Relaxed crystal structures

Cd3SiP2S2 (P-4m2), relaxed in r2SCAN:
{"group": "P-4m2", "cell": {"a": 3.906, "c": 12.157}, "sites": [["Si", "1a", 0, 0, 0], ["P", "2g", 0, 0.5, 0.1037], ["Cd", "2f", 0.5, 0.5, 0.2372], ["S", "2g", 0, 0.5, 0.6311], ["Cd", "1d", 0, 0, 0.5]]}

Cd2Ga4SiP4S4 (P-4), relaxed in r2SCAN:
{"group": "P-4", "cell": {"a": 5.51, "c": 10.636}, "sites": [["Ga", "1a", 0, 0, 0], ["Cd", "2g", 0, 0.5, 0.2372], ["Ga", "1d", 0.5, 0.5, 0.5], ["Ga", "2g", 0, 0.5, 0.754], ["Si", "1b", 0, 0, 0.5], ["S", "4h", 0.277, 0.2316, 0.1082], ["P", "4h", 0.2524, 0.7674, 0.3786]]}

Cd3Ga2Si2P4S4 (P-4), relaxed in r2SCAN:
{"group": "P-4", "cell": {"a": 5.548, "c": 10.743}, "sites": [["Cd", "1a", 0, 0, 0], ["Cd", "2g", 0, 0.5, 0.2485], ["Ga", "1d", 0.5, 0.5, 0.5], ["Si", "2g", 0, 0.5, 0.7481], ["Ga", "1b", 0, 0, 0.5], ["S", "4h", 0.3063, 0.2332, 0.1288], ["P", "4h", 0.2695, 0.7707, 0.3764]]}

Cd3Ga2Si2As4S4 (P-4), relaxed in r2SCAN:
{"group": "P-4", "cell": {"a": 5.707, "c": 10.787}, "sites": [["Cd", "1a", 0, 0, 0], ["Cd", "2g", 0, 0.5, 0.2339], ["Ga", "1d", 0.5, 0.5, 0.5], ["Si", "2g", 0, 0.5, 0.7577], ["Ga", "1b", 0, 0, 0.5], ["S", "4h", 0.3073, 0.228, 0.1217], ["As", "4h", 0.2651, 0.7661, 0.3707]]}

Cd3In2Si2P4S4 (P-4), relaxed in r2SCAN:
{"group": "P-4", "cell": {"a": 5.712, "c": 10.813}, "sites": [["Cd", "1a", 0, 0, 0], ["Cd", "2g", 0, 0.5, 0.2376], ["In", "1d", 0.5, 0.5, 0.5], ["Si", "2g", 0, 0.5, 0.7595], ["In", "1b", 0, 0, 0.5], ["S", "4h", 0.3053, 0.2288, 0.1219], ["P", "4h", 0.2711, 0.772, 0.3593]]}

AgCdInSiP2S2 (P-421m), relaxed in r2SCAN:
{"group": "P-42_1m", "cell": {"a": 5.745, "c": 11.125}, "sites": [["Ag", "2a", 0, 0, 0], ["Cd", "2c", 0, 0.5, 0.249], ["In", "2b", 0, 0, 0.5], ["Si", "2c", 0, 0.5, 0.7514], ["P", "4e", 0.2275, 0.7275, 0.6359], ["S", "4e", 0.2864, 0.7864, 0.1359]]}

AgCdGaSiP2S2 (P-421m), relaxed in r2SCAN:
{"group": "P-42_1m", "cell": {"a": 5.58, "c": 11.085}, "sites": [["Ag", "2a", 0, 0, 0], ["Cd", "2c", 0, 0.5, 0.2602], ["Ga", "2b", 0, 0, 0.5], ["Si", "2c", 0, 0.5, 0.74], ["P", "4e", 0.2288, 0.7288, 0.6191], ["S", "4e", 0.2846, 0.7846, 0.1433]]}

Cd3Ga2Si2As2P2S4 (P2), relaxed in r2SCAN:
{"group": "P2", "cell": {"a": 5.622, "b": 10.779, "c": 5.627, "beta": 89.95}, "sites": [["Cd", "1a", 0, 0, 0], ["Cd", "1c", 0.5, 0.2424, 0], ["Cd", "1b", 0, 0.76, 0.5], ["Si", "1b", 0, 0.2459, 0.5], ["Si", "1c", 0.5, 0.7514, 0], ["Ga", "1a", 0, 0.4898, 0], ["Ga", "1d", 0.5, 0.4898, 0.5], ["S", "2e", 0.2313, 0.1248, 0.3062], ["S", "2e", 0.6927, 0.8739, 0.2298], ["P", "2e", 0.7706, 0.368, 0.2695], ["As", "2e", 0.735, 0.6208, 0.7661]]}

Cd3Ga2Si2As2P2S4 (Pc), relaxed in r2SCAN:
{"group": "Pn", "cell": {"a": 7.861, "b": 13.51, "c": 6.464, "beta": 89.69}, "sites": [["Cd", "2a", 0.25, 0.9117, 0], ["Cd", "2a", 0.0039, 0.1685, -0.0099], ["Cd", "2a", -0.0143, 0.6757, -0.0301], ["Si", "2a", 0.4982, 0.1589, 0.0015], ["Si", "2a", 0.4894, 0.6589, -0.0375], ["Ga", "2a", 0.2425, 0.4208, -0.0201], ["Ga", "2a", 0.7382, 0.4197, -0.0189], ["S", "2a", 0.2191, 0.9197, 0.3947], ["S", "2a", 0.7841, 0.9121, 0.3594], ["S", "2a", 0.0118, 0.1875, 0.3869], ["S", "2a", 0.4769, 0.1467, 0.3292], ["P", "2a", 0.2227, 0.4184, 0.3466], ["P", "2a", 0.755, 0.4165, 0.3477], ["As", "2a", -0.0086, 0.6772, 0.3756], ["As", "2a", 0.4907, 0.6544, 0.3285]]}
